Relaxed surfaces of GaCo5Mn6 (P3m1)

Miller indices refer to the conventional cell with roughly a = 4.1 Å, c = 10.0 Å. A slab's termination, or an adsorbate's site, needn't be the most stable one. Unless it was free, the lattice is the bulk crystal's, which may come from another functional.

A (11-20) slab with C added as an adsorbate (1 C, 20 Co, 4 Ga and 24 Mn atoms, net moment 73.6 μB), relaxed in RPBE with the first 24 atoms held:
49
Lattice="7.0924 0 0 0 10.0529 0 0 0 20.4222" pbc="T T F"
Ga 7.081 0.039 5.826
Mn 2.354 3.344 5.786
Mn 0.028 5.094 5.808
Mn 4.691 1.623 5.895
Mn 4.748 4.193 5.928
Mn 4.748 6.731 5.877
Mn 2.386 8.41 5.907
Co 4.777 9.172 5.934
Co 2.31 0.896 5.968
Co 0.007 2.548 5.97
Co 2.394 5.888 5.954
Co 7.077 7.593 5.984
Ga 3.543 0.001 7.944
Mn 1.154 1.655 7.944
Co 3.513 2.563 7.924
Mn 5.897 3.338 7.925
Mn 1.181 4.201 7.937
Mn 3.55 5.067 7.918
Co 5.931 5.867 7.93
Mn 1.194 6.72 7.924
Co 3.558 7.519 7.949
Mn 5.911 8.4 7.946
Co 1.177 9.191 7.945
Co 5.899 0.887 7.951
Mn 4.665 1.669 9.942
Mn 2.39 8.372 9.944
Ga 7.084 0.002 9.972
Co 2.336 0.862 9.995
Co 7.039 2.549 10.027
Mn 2.334 3.324 9.997
Mn 4.717 4.202 9.986
Mn 0 5.065 10.012
Co 2.388 5.851 9.991
Mn 4.75 6.724 9.997
Co 0.024 7.526 9.999
Co 4.735 9.204 9.998
Co 3.535 2.546 11.935
Co 3.542 7.574 11.921
Co 5.721 1.008 11.995
Mn 1.199 4.154 11.998
Co 5.935 5.931 11.976
Co 1.385 9.053 12.024
Ga 3.545 0.031 12.131
Mn 1.145 1.589 12.068
Mn 5.879 3.401 12.142
Mn 3.559 5.092 12.127
Mn 1.203 6.669 12.057
Mn 5.934 8.431 12.058
C 7.077 10.034 12.545

A (11-20) slab with O added as an adsorbate (20 Co, 4 Ga, 24 Mn and 1 O atoms, net moment 74.6 μB), relaxed in RPBE with the first 24 atoms held:
49
Lattice="7.0924 0 0 0 10.0529 0 0 0 20.4222" pbc="T T F"
Ga 7.081 0.039 5.826
Mn 2.354 3.344 5.786
Mn 0.028 5.094 5.808
Mn 4.691 1.623 5.895
Mn 4.748 4.193 5.928
Mn 4.748 6.731 5.877
Mn 2.386 8.41 5.907
Co 4.777 9.172 5.934
Co 2.31 0.896 5.968
Co 0.007 2.548 5.97
Co 2.394 5.888 5.954
Co 7.077 7.593 5.984
Ga 3.543 0.001 7.944
Mn 1.154 1.655 7.944
Co 3.513 2.563 7.924
Mn 5.897 3.338 7.925
Mn 1.181 4.201 7.937
Mn 3.55 5.067 7.918
Co 5.931 5.867 7.93
Mn 1.194 6.72 7.924
Co 3.558 7.519 7.949
Mn 5.911 8.4 7.946
Co 1.177 9.191 7.945
Co 5.899 0.887 7.951
Co 2.35 0.881 9.965
Mn 4.698 1.649 9.975
Co 7.056 2.558 10.013
Mn 2.348 3.348 10.009
Mn 4.717 4.203 9.99
Mn 0.021 5.063 9.997
Co 2.386 5.872 9.977
Mn 4.74 6.713 9.982
Co 0.023 7.508 9.981
Mn 2.358 8.397 9.961
Co 4.718 9.184 9.971
Ga 7.083 10.046 9.976
Co 3.55 2.508 11.931
Co 5.88 5.864 11.904
Co 3.54 7.585 11.879
Co 5.839 0.88 11.951
Mn 1.135 1.574 12.026
Mn 1.119 4.098 12.015
Mn 5.93 8.388 12.013
Co 1.223 9.114 11.953
Ga 3.519 0.01 12.095
Mn 5.865 3.335 12.138
Mn 1.188 6.683 12.094
Mn 3.542 5.088 12.168
O 1.947 5.312 13.183

A (11-20) slab with O added as an adsorbate (20 Co, 4 Ga, 24 Mn and 1 O atoms, net moment 74.4 μB), relaxed in RPBE with the first 24 atoms held:
49
Lattice="7.0924 0 0 0 10.0529 0 0 0 20.4222" pbc="T T F"
Ga 7.081 0.039 5.826
Mn 2.354 3.344 5.786
Mn 0.028 5.094 5.808
Mn 4.691 1.623 5.895
Mn 4.748 4.193 5.928
Mn 4.748 6.731 5.877
Mn 2.386 8.41 5.907
Co 4.777 9.172 5.934
Co 2.31 0.896 5.968
Co 0.007 2.548 5.97
Co 2.394 5.888 5.954
Co 7.077 7.593 5.984
Ga 3.543 0.001 7.944
Mn 1.154 1.655 7.944
Co 3.513 2.563 7.924
Mn 5.897 3.338 7.925
Mn 1.181 4.201 7.937
Mn 3.55 5.067 7.918
Co 5.931 5.867 7.93
Mn 1.194 6.72 7.924
Co 3.558 7.519 7.949
Mn 5.911 8.4 7.946
Co 1.177 9.191 7.945
Co 5.899 0.887 7.951
Ga 0 0 9.98
Co 2.353 0.878 9.981
Mn 4.702 1.654 9.971
Co 7.058 2.561 9.996
Mn 2.352 3.338 9.999
Mn 4.726 4.2 9.987
Mn 0.007 5.066 9.986
Co 2.376 5.872 10.001
Mn 4.741 6.719 9.985
Co 0.016 7.52 9.971
Mn 2.373 8.397 9.972
Co 4.731 9.185 9.985
Co 5.836 0.894 11.931
Co 3.546 2.532 11.943
Co 5.901 5.83 11.931
Co 3.554 7.581 11.907
Mn 1.148 1.63 12.022
Mn 1.173 4.2 11.974
Mn 5.936 8.397 12.049
Co 1.238 9.195 11.984
Ga 3.529 0.023 12.091
Mn 5.894 3.341 12.136
Mn 3.555 5.078 12.11
Mn 1.206 6.721 12.095
O 0.325 8.015 13.147

A (11-20) slab with O added as an adsorbate (20 Co, 4 Ga, 24 Mn and 1 O atoms, net moment 73 μB), relaxed in RPBE with the first 24 atoms held:
49
Lattice="7.0924 0 0 0 10.0529 0 0 0 20.4222" pbc="T T F"
Ga 7.081 0.039 5.826
Mn 2.354 3.344 5.786
Mn 0.028 5.094 5.808
Mn 4.691 1.623 5.895
Mn 4.748 4.193 5.928
Mn 4.748 6.731 5.877
Mn 2.386 8.41 5.907
Co 4.777 9.172 5.934
Co 2.31 0.896 5.968
Co 0.007 2.548 5.97
Co 2.394 5.888 5.954
Co 7.077 7.593 5.984
Ga 3.543 0.001 7.944
Mn 1.154 1.655 7.944
Co 3.513 2.563 7.924
Mn 5.897 3.338 7.925
Mn 1.181 4.201 7.937
Mn 3.55 5.067 7.918
Co 5.931 5.867 7.93
Mn 1.194 6.72 7.924
Co 3.558 7.519 7.949
Mn 5.911 8.4 7.946
Co 1.177 9.191 7.945
Co 5.899 0.887 7.951
Ga 7.09 0.018 9.981
Co 2.357 0.893 9.972
Mn 4.707 1.654 9.968
Co 7.045 2.583 10.016
Mn 2.344 3.338 9.966
Mn 4.707 4.181 9.959
Mn 0.002 5.079 10.01
Co 2.409 5.864 10.018
Mn 4.753 6.726 10.006
Co 0.019 7.538 9.985
Mn 2.371 8.407 9.972
Co 4.727 9.196 9.973
Co 5.875 0.984 11.948
Co 3.548 2.555 11.896
Mn 1.26 4.203 11.949
Co 3.546 7.624 11.92
Mn 1.145 1.658 12.03
Co 5.993 6.008 11.991
Mn 1.226 6.762 12.045
Mn 5.959 8.475 12.021
Co 1.26 9.209 11.985
Ga 3.57 0.066 12.092
Mn 5.908 3.412 12.184
Mn 3.591 5.118 12.191
O 5.174 4.838 13.17

A (11-20) slab (20 Co, 4 Ga and 24 Mn atoms, net moment 75.6 μB), relaxed in RPBE with the first 24 atoms held:
48
Lattice="7.0924 0 0 0 10.0529 0 0 0 20.4222" pbc="T T F"
Ga 7.081 0.039 5.826
Mn 2.354 3.344 5.786
Mn 0.028 5.094 5.808
Mn 4.691 1.623 5.895
Mn 4.748 4.193 5.928
Mn 4.748 6.731 5.877
Mn 2.386 8.41 5.907
Co 4.777 9.172 5.934
Co 2.31 0.896 5.968
Co 0.007 2.548 5.97
Co 2.394 5.888 5.954
Co 7.077 7.593 5.984
Ga 3.543 0.001 7.944
Mn 1.154 1.655 7.944
Co 3.513 2.563 7.924
Mn 5.897 3.338 7.925
Mn 1.181 4.201 7.937
Mn 3.55 5.067 7.918
Co 5.931 5.867 7.93
Mn 1.194 6.72 7.924
Co 3.558 7.519 7.949
Mn 5.911 8.4 7.946
Co 1.177 9.191 7.945
Co 5.899 0.887 7.951
Ga 7.089 0.001 9.978
Co 2.353 0.887 9.971
Mn 4.702 1.652 9.979
Co 7.058 2.563 9.999
Mn 2.35 3.337 9.997
Mn 4.726 4.2 9.985
Mn 0.004 5.066 10.001
Co 2.384 5.866 9.991
Mn 4.738 6.718 9.998
Co 0.012 7.518 9.974
Mn 2.365 8.399 9.975
Co 4.725 9.189 9.978
Co 3.552 2.541 11.95
Co 3.528 7.588 11.935
Co 5.856 0.888 11.959
Mn 1.144 1.618 12.026
Mn 1.198 4.189 11.996
Co 5.935 5.88 11.965
Mn 1.2 6.726 12.045
Mn 5.93 8.404 12.014
Co 1.228 9.169 11.986
Ga 3.533 0.032 12.097
Mn 5.896 3.34 12.134
Mn 3.57 5.089 12.113
